Relaxed structures: La2Ir5B4

In La2Ir5B4, one Ir atom in 15 (site 2 of 3) was replaced by Co, Ru or Ag. All runs used one cell of 33 atoms, in which the atoms and the lattice relaxed.

Co substituting for Ir (site 2 of 3) in La2Ir5B4 (Fmmm), 1 in 15, relaxed in r2SCAN:
{"group": "C2/m", "cell": {"a": 10.094, "b": 11.32, "c": 9.698, "beta": 121.21}, "sites": [["B", "8j", 0.0043, 0.126, 0.3389], ["B", "8j", 0.1616, 0.3697, 0.0001], ["B", "8j", 0.1727, 0.3694, 0.6661], ["Co", "2c", 0, 0, 0.5], ["Ir", "2b", 0, 0.5, 0], ["Ir", "2d", 0, 0.5, 0.5], ["Ir", "4h", 0, 0.2481, 0.5], ["Ir", "4i", 0.1658, 0, 0.828], ["Ir", "4i", 0.1672, 0, 0.3367], ["Ir", "4i", 0.1673, 0.5, 0.8343], ["Ir", "8j", 0.1666, 0.2496, 0.8326], ["La", "4g", 0, 0.1412, 0], ["La", "8j", 0.166, 0.3583, 0.3336]]}

Co substituting for Ir (site 2 of 3) in La2Ir5B4 (Fmmm), 1 in 15, relaxed in PBEsol:
{"group": "C2/m", "cell": {"a": 10.021, "b": 11.254, "c": 9.636, "beta": 121.24}, "sites": [["B", "8j", 0.0056, 0.1265, 0.339], ["B", "8j", 0.16, 0.369, 0.0001], ["B", "8j", 0.1742, 0.3687, 0.6662], ["Co", "2c", 0, 0, 0.5], ["Ir", "2b", 0, 0.5, 0], ["Ir", "2d", 0, 0.5, 0.5], ["Ir", "4h", 0, 0.2484, 0.5], ["Ir", "4i", 0.1658, 0, 0.8284], ["Ir", "4i", 0.1669, 0.5, 0.8342], ["Ir", "4i", 0.1671, 0, 0.3359], ["Ir", "8j", 0.1664, 0.2495, 0.8326], ["La", "4g", 0, 0.1411, 0], ["La", "8j", 0.1664, 0.3587, 0.3338]]}

Ru substituting for Ir (site 2 of 3) in La2Ir5B4 (Fmmm), 1 in 15, relaxed in r2SCAN:
{"group": "C2/m", "cell": {"a": 10.052, "b": 11.384, "c": 9.726, "beta": 120.89}, "sites": [["B", "8j", 0.0047, 0.1295, 0.3331], ["B", "8j", 0.1623, 0.3705, 0.9999], ["B", "8j", 0.1686, 0.3714, 0.6641], ["Ir", "2b", 0, 0.5, 0], ["Ir", "2c", 0, 0, 0.5], ["Ir", "4h", 0, 0.2493, 0.5], ["Ir", "4i", 0.1658, 0, 0.3322], ["Ir", "4i", 0.1672, 0, 0.8329], ["Ir", "4i", 0.1678, 0.5, 0.834], ["Ir", "8j", 0.1671, 0.2499, 0.8332], ["La", "4g", 0, 0.1409, 0], ["La", "8j", 0.1658, 0.36, 0.3346], ["Ru", "2d", 0, 0.5, 0.5]]}

Ru substituting for Ir (site 2 of 3) in La2Ir5B4 (Fmmm), 1 in 15, relaxed in PBEsol:
{"group": "C2/m", "cell": {"a": 9.98, "b": 11.316, "c": 9.661, "beta": 120.89}, "sites": [["B", "8j", 0.0063, 0.1303, 0.3332], ["B", "8j", 0.1608, 0.3698, 0.9999], ["B", "8j", 0.17, 0.3707, 0.6641], ["Ir", "2b", 0, 0.5, 0], ["Ir", "2c", 0, 0, 0.5], ["Ir", "4h", 0, 0.2494, 0.5], ["Ir", "4i", 0.1659, 0, 0.3321], ["Ir", "4i", 0.1671, 0, 0.8329], ["Ir", "4i", 0.1677, 0.5, 0.834], ["Ir", "8j", 0.167, 0.2499, 0.8332], ["La", "4g", 0, 0.1406, 0], ["La", "8j", 0.1659, 0.3602, 0.3345], ["Ru", "2d", 0, 0.5, 0.5]]}

Ag substituting for Ir (site 2 of 3) in La2Ir5B4 (Fmmm), 1 in 15, relaxed in r2SCAN:
{"group": "C2/m", "cell": {"a": 10.236, "b": 11.341, "c": 9.694, "beta": 121.09}, "sites": [["Ag", "2d", 0, 0.5, 0.5], ["B", "8j", 0.0022, 0.1305, 0.3314], ["B", "8j", 0.1601, 0.3693, 0.9996], ["B", "8j", 0.1814, 0.3662, 0.6701], ["Ir", "2b", 0, 0.5, 0], ["Ir", "2c", 0, 0, 0.5], ["Ir", "4h", 0, 0.2513, 0.5], ["Ir", "4i", 0.1591, 0, 0.3278], ["Ir", "4i", 0.1674, 0.5, 0.8313], ["Ir", "4i", 0.1723, 0, 0.8342], ["Ir", "8j", 0.1679, 0.2504, 0.8336], ["La", "4g", 0, 0.1417, 0], ["La", "8j", 0.169, 0.3567, 0.3329]]}

Ag substituting for Ir (site 2 of 3) in La2Ir5B4 (Fmmm), 1 in 15, relaxed in PBEsol:
{"group": "C2/m", "cell": {"a": 10.151, "b": 11.277, "c": 9.634, "beta": 121.13}, "sites": [["Ag", "2d", 0, 0.5, 0.5], ["B", "8j", 0.0042, 0.1313, 0.3318], ["B", "8j", 0.1587, 0.3687, 0.9997], ["B", "8j", 0.1825, 0.3657, 0.67], ["Ir", "2b", 0, 0.5, 0], ["Ir", "2c", 0, 0, 0.5], ["Ir", "4h", 0, 0.2513, 0.5], ["Ir", "4i", 0.1597, 0, 0.3281], ["Ir", "4i", 0.1675, 0.5, 0.8313], ["Ir", "4i", 0.1717, 0, 0.8342], ["Ir", "8j", 0.1677, 0.2504, 0.8336], ["La", "4g", 0, 0.1415, 0], ["La", "8j", 0.1688, 0.3569, 0.3325]]}
